Relaxed structures: P42/mnm IrO2(110) on Fm-3m Pt(100)

2 cells of IrO2(110) on 5 of Pt(100), with [1-10] along [01-3]; the film is strained by −1.5% and −1.6% in the plane and +0.8% along its normal. The learned potential PET-MAD placed the film on the substrate, for up to three pairs of terminations. DFT then relaxed up to 6 Å on each side of the interface, with the rest of the substrate held and the rest of the film rigid, and the same atoms of each slab alone.

The strained slab of P42/mnm IrO2(110) alone (16 Ir and 32 O atoms), relaxed in r2SCAN+rVV10:
48
Lattice="2.7828 5.5655 0 -5.5655 2.7828 0 0 0 25.6" pbc="T T F"
O -2.308 1.766 6.798
O -5.09 3.157 6.798
Ir -0.911 1.081 7.981
Ir -3.693 2.472 7.981
O -0.053 2.797 7.955
O -2.836 4.188 7.955
O 1.014 4.93 7.989
O -1.769 6.321 7.989
Ir -0.91 4.561 8.067
Ir -3.693 5.952 8.067
O -2.308 1.765 9.234
O -5.091 3.156 9.234
O -0.961 4.457 9.98
O -3.744 5.848 9.98
Ir -2.325 1.731 11.188
O -0.401 2.099 11.211
Ir -5.108 3.122 11.188
O -3.184 3.491 11.211
Ir 0.457 3.815 11.204
Ir -2.326 5.206 11.204
O 1.314 5.53 11.172
O -1.468 6.922 11.172
O -0.933 4.513 12.435
O -3.716 5.904 12.435
O -2.324 1.734 13.165
O -5.107 3.126 13.165
Ir -0.934 1.036 14.4
Ir -3.717 2.428 14.4
O -0.078 2.747 14.427
O -2.861 4.138 14.427
Ir -0.932 4.516 14.402
O 0.993 4.889 14.385
Ir -3.715 5.908 14.402
O -1.789 6.281 14.385
O -2.344 1.694 15.612
O -5.127 3.085 15.612
O -0.915 4.559 16.354
O -3.697 5.95 16.354
Ir -2.3 1.786 17.533
Ir -5.083 3.177 17.533
O -0.377 2.151 17.641
O -3.16 3.543 17.641
Ir 0.482 3.873 17.622
Ir -2.301 5.264 17.622
O 1.343 5.592 17.664
O -1.44 6.983 17.664
O -0.916 4.556 18.788
O -3.699 5.947 18.788
